Relaxed structures from a DFT study of the aqueous cleavage of the Si-N bond of Si(NH2)3-NHSi(OH)3 (a cluster model of silicon nitride) by water (helped by H3PO4); 3 further explicit waters

They can include metastable forms and fragments. Learned potentials proposed many of the starting structures.

The reactants' complex (21 H, 4 N, 11 O, 1 P and 2 Si atoms, singlet), relaxed in B3LYP-D4 in a continuum of water:
39
pbc="F F F"
N -0.159 -1.839 -3.431
Si 0.05 -0.994 -1.979
N -0.624 -2.137 -0.726
N 1.609 -0.693 -1.288
N -0.818 0.467 -2.038
Si -0.931 1.838 -0.996
O -1.755 1.486 0.387
O -1.742 2.982 -1.817
O 0.562 2.397 -0.595
O -2.594 5.062 -0.318
O -0.682 -0.587 1.624
P 0.646 -0.272 2.289
O 0.479 0.869 3.377
O 1.589 0.435 1.193
O 1.357 -1.426 2.93
O 1.304 -4.138 -0.457
O -1.001 2.927 2.61
O 2.935 -2.945 1.352
H -0.031 -1.368 -4.324
H 0.085 -2.826 -3.501
H -1.555 -2.493 -0.969
H 0.009 -2.967 -0.587
H 2.199 -1.52 -1.171
H 2.162 0.015 -1.777
H -1.6 0.422 -2.696
H -1.441 0.668 0.876
H -2.073 3.76 -1.298
H 1.008 1.954 0.153
H -3.436 4.855 0.117
H -1.968 5.19 0.414
H -0.7 -1.655 0.203
H -0.087 1.656 3.102
H 1.629 -0.061 0.309
H 1.01 -4.991 -0.105
H 1.911 -3.763 0.234
H -1.742 3.094 3.212
H -1.405 2.538 1.799
H 3.427 -3.546 1.931
H 2.372 -2.396 1.961

The products' complex (21 H, 4 N, 11 O, 1 P and 2 Si atoms, singlet), relaxed in B3LYP-D4 in a continuum of water:
39
pbc="F F F"
N 1.567 1.948 -2.058
Si -0.056 1.646 -0.973
N -1.675 1.405 0.065
N -0.766 2.995 -1.747
N 1.817 -1.728 1.677
Si 2.834 -1.163 0.285
O 4.228 -1.989 0.322
O 3.205 0.388 0.56
O 2.002 -1.445 -1.067
O 0.914 1.782 0.392
O -1.816 -1.696 -0.763
P -1.643 -2.144 0.694
O -0.418 -3.01 0.922
O -2.886 -3.155 1.025
O -1.756 -0.959 1.654
O -3.731 -0.005 -1.614
O 0.234 0.439 2.652
O -0.093 0.09 -1.576
H 1.362 1.92 -3.062
H 1.997 2.859 -1.869
H -1.667 0.582 0.703
H -1.885 2.225 0.641
H -1.705 3.329 -1.55
H 2.444 1.03 0.524
H 0.962 -2.299 1.367
H 4.259 -2.927 0.077
H -2.492 1.247 -0.545
H 1.201 -0.888 -1.302
H -0.802 -0.559 -1.271
H 2.343 -2.292 2.355
H 1.41 -0.924 2.204
H -0.309 3.566 -2.451
H 0.565 1.446 1.255
H -4.57 -0.185 -1.166
H -3.104 -0.701 -1.281
H 0.044 0.777 3.539
H -0.555 -0.115 2.377
H 2.297 1.248 -1.901
H -3.753 -2.735 0.906

An intermediate (21 H, 4 N, 11 O, 1 P and 2 Si atoms, singlet), relaxed in B3LYP-D4 in a continuum of water:
39
pbc="F F F"
N -0.969 -0.207 -2.108
Si 0.531 0.15 -0.931
N 1.448 0.924 -2.49
N -0.282 1.895 -0.57
N 2.049 0.774 0.174
Si 1.907 0.807 1.976
O 0.684 1.82 2.303
O 3.269 1.539 2.511
O 1.803 -0.684 2.57
O 1.332 -1.302 -1.295
O -0.359 -2.896 0.21
P -0.97 -1.741 1.005
O -2.476 -1.61 0.842
O -0.538 -1.759 2.485
O -0.323 -0.385 0.441
O -1.316 0.606 3.545
O -3.064 0.746 -0.282
O -1.399 -3.146 -2.253
H -1.066 -1.225 -2.273
H -1.857 0.098 -1.676
H 0.992 1.736 -2.92
H 1.51 0.206 -3.219
H -0.047 2.676 -1.191
H -1.308 1.804 -0.567
H 2.372 1.706 -0.118
H -0.747 -3.617 -2.791
H 4.121 1.083 2.431
H -0.933 0.228 -3.034
H 0.901 -1.164 2.559
H 0.922 -2.05 -0.809
H 2.417 1.21 -2.312
H -0.124 1.436 2.761
H -3.996 0.769 -0.539
H -1.127 -0.317 3.217
H -2.19 0.826 3.188
H 2.827 0.151 -0.078
H -2.927 -0.132 0.178
H -0.045 2.19 0.387
H -1.02 -3.144 -1.331

An intermediate (21 H, 4 N, 11 O, 1 P and 2 Si atoms, singlet), relaxed in B3LYP-D4 in a continuum of water:
39
pbc="F F F"
N -0.975 0.992 1.852
Si -1.526 0.334 0.127
N -1.258 -1.4 0.694
N -2.173 -0.413 -1.573
N -0.235 1.112 -0.683
Si 1.337 1.71 -0.268
O 1.825 0.997 1.126
O 1.361 3.333 -0.063
O 2.351 1.393 -1.509
O -3.025 0.947 0.482
O 2.964 -3.463 -0.819
P 1.967 -2.178 -0.647
O 2.302 -1.537 0.705
O 0.583 -2.799 -0.698
O 2.249 -1.23 -1.816
O 0.64 -1.768 2.816
O -0.824 3.93 1.5
O 0.048 -0.902 -3.354
H -1.549 0.624 2.617
H -1.061 2.022 1.88
H -0.603 -1.948 0.052
H -2.135 -1.931 0.746
H -1.4 -0.77 -2.174
H -2.645 0.301 -2.14
H -0.014 -1.669 -3.941
H 2.04 0.019 1.013
H -0.794 -1.493 1.62
H 2.405 0.407 -1.691
H 0.619 3.692 0.479
H -0.335 1.12 -1.699
H 3.902 -3.214 -0.807
H -2.854 -1.173 -1.464
H -3.75 0.85 -0.151
H 1.299 -1.779 2.07
H 0.652 -2.666 3.179
H -1.573 4.316 1.019
H -0.696 4.507 2.27
H 0.01 0.783 2.065
H 0.87 -1.057 -2.814

An intermediate (21 H, 4 N, 11 O, 1 P and 2 Si atoms, singlet), relaxed in B3LYP-D4 in a continuum of water:
39
pbc="F F F"
N -1.039 0.475 3.63
Si -0.574 0.193 2.009
N -2.375 -0.481 1.601
N 1.211 0.96 2.397
N 0.153 -1.311 1.503
Si 1.292 -1.65 0.276
O 2.068 -0.291 -0.182
O 2.526 -2.614 0.804
O 0.493 -2.386 -0.955
O -0.818 1.339 0.805
O -0.247 0.135 -3.834
P -0.19 1.16 -2.743
O -1.361 0.838 -1.707
O -0.55 2.617 -3.334
O 1.111 1.36 -2.008
O -2.216 -1.761 -1.122
O 1.199 -2.117 -3.497
O 0.982 3.186 0.005
H -0.425 0.861 4.341
H -1.955 0.25 4.005
H -2.407 -0.893 0.652
H -2.684 -1.217 2.243
H 1.194 1.949 2.666
H 1.821 0.877 1.574
H 1.835 3.248 0.46
H 1.675 0.303 -0.882
H -3.087 0.256 1.637
H 0.847 -2.342 -1.888
H 1.143 2.599 -0.776
H -0.403 -2.129 1.761
H -1.168 1.052 -0.74
H 1.673 0.452 3.157
H -1.344 2.628 -3.895
H -0.144 2.052 0.668
H -1.295 -2.095 -1.037
H 0.702 -1.272 -3.667
H 2.132 -1.897 -3.64
H 2.303 -3.463 1.211
H -2.075 -0.87 -1.499

An intermediate (21 H, 4 N, 11 O, 1 P and 2 Si atoms, singlet), relaxed in B3LYP-D4 in a continuum of water:
39
pbc="F F F"
N 0.946 -0.394 3.175
Si -0.297 -0.528 2.01
N -0.694 -2.327 2.673
N 0.151 1.254 1.338
N 0.198 -1.234 0.373
Si 1.975 -1.379 -0.02
O 2.466 0.13 -0.28
O 2.126 -2.428 -1.232
O 2.703 -2.047 1.274
O -1.897 -0.185 2.093
O -0.138 0.535 -3.803
P -0.142 1.381 -2.386
O -0.884 2.678 -2.634
O -0.871 0.421 -1.444
O 1.32 1.583 -1.995
O -1.996 3.804 -0.439
O -2.954 1.241 0.096
O 1.287 -1.854 -3.665
H 1.421 0.485 3.367
H 1.01 -1.016 3.978
H 0.113 -2.961 2.7
H -1.062 -2.286 3.631
H -0.138 1.977 2.004
H -0.324 1.461 0.452
H -0.242 -2.151 0.224
H 2.006 0.718 -1
H -1.421 -2.793 2.119
H 2.506 -1.61 2.125
H 0.698 -2.548 -3.998
H -0.228 -0.616 -0.395
H 0.23 1.046 -4.543
H 1.153 1.387 1.159
H -2.312 0.891 -0.574
H -1.585 3.438 -1.27
H -2.607 4.492 -0.739
H -2.772 2.208 0.062
H -2.308 0.446 1.435
H 1.804 -2.198 -2.155
H 0.76 -1.022 -3.719

An intermediate (21 H, 4 N, 11 O, 1 P and 2 Si atoms, singlet), relaxed in B3LYP-D4 in a continuum of water:
39
pbc="F F F"
N 2.306 -2.487 -0.993
Si 0.944 -1.514 -0.668
N 0.116 -2.047 -2.363
N -0.49 -2.054 0.184
N 1.8 -0.891 1.055
Si 1.244 0.595 1.9
O 1.609 1.753 0.824
O 2.021 0.695 3.328
O -0.324 0.476 2.253
O 0.847 0.063 -1.235
O -1.998 1.587 0.674
P -2.591 0.958 -0.578
O -3.902 1.487 -1.048
O -1.536 1.136 -1.787
O -2.705 -0.614 -0.361
O -0.603 3.751 -2.345
O -1.471 -1.794 3.408
O -0.171 3.589 0.407
H 2.374 -3.096 -1.803
H 3.079 -2.632 -0.35
H -0.786 -1.58 -2.505
H 0.7 -1.789 -3.166
H -1.841 -1.103 -0.115
H -0.875 -2.937 -0.156
H 2.8 -0.768 0.843
H 1.259 0.775 -0.702
H -0.061 -3.055 -2.441
H -1.016 0.875 1.616
H 0.974 2.536 0.672
H 1.782 -1.69 1.702
H -0.933 2.966 0.524
H -0.459 -2.115 1.201
H -0.978 2.847 -2.275
H -0.635 0.746 -1.599
H 0.164 3.658 -2.93
H -2.339 -1.876 2.985
H -1.1 -0.963 3.042
H 2.989 0.73 3.36
H -0.192 3.783 -0.558

An intermediate (21 H, 4 N, 11 O, 1 P and 2 Si atoms, singlet), relaxed in B3LYP-D4 in a continuum of water:
39
pbc="F F F"
N -0.56 -0.624 2.381
Si -0.656 -1.178 0.732
N -2.32 -2.206 1.26
N 0.177 -2.7 0.342
N -1.603 -0.337 -0.454
Si -1.305 1.154 -1.245
O -2.691 1.546 -2.059
O -0.18 1.118 -2.433
O -0.88 2.342 -0.188
O 2.208 2.296 -2.188
O 2.866 -0.362 -1.141
P 2.315 -0.379 0.346
O 2.547 -1.826 0.926
O 3.018 0.671 1.131
O 0.782 -0.204 0.251
O 1.746 3.108 0.411
O -1.797 1.897 2.287
O 1.21 -1.181 -2.971
H -1.018 -1.151 3.122
H 0.349 -0.304 2.712
H -3.057 -1.592 1.623
H -2.144 -2.908 1.986
H -0.216 -3.557 0.733
H 0.294 -2.858 -0.662
H -2.541 -0.691 -0.628
H -3.516 1.581 -1.553
H 0.681 1.617 -2.329
H -1.241 2.253 0.738
H 2.683 1.467 -1.989
H 2.128 2.725 -1.3
H -2.727 -2.713 0.468
H 1.663 -2.378 0.763
H 2.253 -0.787 -1.83
H 0.815 2.828 0.262
H -1.38 0.997 2.403
H -1.376 2.46 2.955
H 2.192 2.311 0.772
H 0.714 -1.994 -2.792
H 0.568 -0.442 -2.841

An intermediate (21 H, 4 N, 11 O, 1 P and 2 Si atoms, singlet), relaxed in B3LYP-D4 in a continuum of water:
39
pbc="F F F"
N 1.987 0.049 1.688
Si 0.995 -0.976 0.729
N 1.457 -2.493 1.955
N 1.779 -1.97 -0.643
N -0.677 -1.325 0.975
Si -2.009 -0.563 0.21
O -3.287 -1.483 0.693
O -1.965 -0.606 -1.438
O -2.226 0.987 0.713
O -0.228 1.946 2.452
O 2.067 0.198 -2.445
P 1.017 0.998 -1.727
O 0.596 0.292 -0.387
O 1.689 2.374 -1.282
O -0.277 1.265 -2.482
O -0.496 -2.918 -2.124
O -1.933 2.901 -1.154
O 0.21 3.772 0.391
H 2.589 -0.287 2.436
H 0.5 1.295 2.351
H 2.466 -2.664 2.03
H 1.032 -3.383 1.674
H 1.029 -2.484 -1.157
H 2.179 -1.323 -1.354
H -0.939 -2.06 1.629
H -4.177 -1.189 0.452
H 1.13 -2.309 2.91
H -2.21 1.713 0.034
H 0.11 3.186 1.181
H 1.137 2.927 -0.641
H -1.402 0.078 -1.891
H 2.502 -2.646 -0.379
H -0.971 1.563 1.934
H -0.31 -2.928 -3.075
H -1.065 -2.127 -1.986
H -1.359 2.37 -1.772
H -2.666 3.254 -1.68
H 2.362 0.898 1.271
H -0.639 3.668 -0.09

An intermediate (21 H, 4 N, 11 O, 1 P and 2 Si atoms, singlet), relaxed in B3LYP-D4 in a continuum of water:
39
pbc="F F F"
N 0.097 1.403 1.638
Si -0.047 -0.375 0.828
N -1.464 -0.681 1.985
N -0.423 -2.102 0.024
N 1.554 -0.796 1.263
Si 2.84 -1.396 0.275
O 2.228 -1.649 -1.222
O 3.502 -2.787 0.835
O 4.092 -0.347 0.299
O -3.532 0.427 0.528
O 1.329 0.598 -2.249
P -0.17 0.866 -2.051
O -0.507 0.345 -0.553
O -0.515 2.346 -2.027
O -1.047 0.028 -2.967
O 3.041 1.941 -0.694
O -2.841 -1.317 -1.519
O -2.076 2.772 0.137
H 0.229 1.444 2.655
H -0.724 1.983 1.396
H -1.668 -1.67 2.171
H -2.338 -0.273 1.531
H -1.346 -2.1 -0.443
H 0.273 -2.278 -0.713
H 1.913 -0.295 2.079
H 1.895 -0.826 -1.704
H -1.374 -0.231 2.903
H 3.852 0.557 -0.039
H -3.392 -0.136 -0.27
H -1.525 2.687 -0.692
H 2.91 -3.513 1.082
H -0.383 -2.906 0.658
H -3.11 1.293 0.317
H 3.604 2.514 -1.236
H 2.391 1.526 -1.33
H -3.479 -1.762 -2.096
H -2.215 -0.825 -2.127
H 0.903 1.885 1.225
H -2.474 3.653 0.104

An intermediate (21 H, 4 N, 11 O, 1 P and 2 Si atoms, singlet), relaxed in B3LYP-D4 in a continuum of water:
39
pbc="F F F"
N -0.066 1.167 1.792
Si -0.45 -0.485 0.829
N -1.319 -1.206 2.427
N -1.119 -2.014 -0.145
N 1.082 -1.246 1.281
Si 2.601 -0.844 0.617
O 2.81 -1.252 -0.96
O 3.776 -1.633 1.475
O 2.92 0.76 0.827
O -2.162 0.302 0.487
O 1.456 0.287 -2.691
P 0.031 0.438 -2.141
O 0.202 0.256 -0.559
O -0.541 1.834 -2.369
O -0.903 -0.678 -2.625
O 3.057 2.119 -1.527
O -3.376 -0.489 -1.696
O -1.696 2.75 -0.215
H -0.247 1.168 2.8
H -0.536 1.994 1.404
H -1.34 -2.232 2.431
H -2.291 -0.895 2.522
H -2.092 -2.289 0.025
H -1.037 -1.804 -1.161
H 1.105 -1.877 2.08
H 2.303 -0.726 -1.642
H -0.839 -0.941 3.294
H 3.034 1.299 0.002
H -2.701 -0.053 -0.295
H -1.269 2.484 -1.093
H 3.716 -2.598 1.536
H -0.536 -2.832 0.047
H -2.086 1.292 0.266
H 3.93 2.09 -1.946
H 2.492 1.484 -2.049
H -3.879 0.254 -2.06
H -2.514 -0.514 -2.208
H 0.943 1.326 1.673
H -2.459 3.305 -0.432

An intermediate (21 H, 4 N, 11 O, 1 P and 2 Si atoms, singlet), relaxed in B3LYP-D4 in a continuum of water:
39
pbc="F F F"
N -1.401 0.956 1.568
Si 0.26 0.178 0.826
N -0.481 -1.563 1.303
N 0.752 2.026 0.366
N 1.744 -0.526 0.109
Si 2.174 -0.631 -1.521
O 2.048 0.807 -2.333
O 3.772 -1.041 -1.535
O 1.297 -1.689 -2.439
O -2.016 2.919 -0.566
O -2.124 -1.778 -1.056
P -1.734 -0.41 -1.582
O -1.096 -0.558 -3.053
O -2.841 0.602 -1.699
O -0.542 0.158 -0.741
O -0.168 -3.638 -1.343
O 0.92 0.341 2.431
O -0.061 2.091 4.234
H -1.75 1.721 0.969
H -2.175 0.29 1.639
H -0.889 -1.602 2.24
H 0.262 -2.265 1.276
H 1.219 2.513 1.136
H -0.046 2.602 0.068
H 2.452 -0.863 0.758
H 1.189 1.015 -2.732
H 4.18 -1.239 -2.39
H 0.877 -2.482 -2.003
H -2.749 3.544 -0.476
H -2.388 2.132 -1.046
H -1.2 -1.864 0.625
H -0.219 -1.02 -3.015
H 1.405 2.012 -0.424
H -0.958 -3.039 -1.272
H 0.383 1.427 3.646
H 1.88 0.24 2.487
H -0.411 -4.312 -1.995
H -0.296 1.599 5.034
H -1.27 1.348 2.508
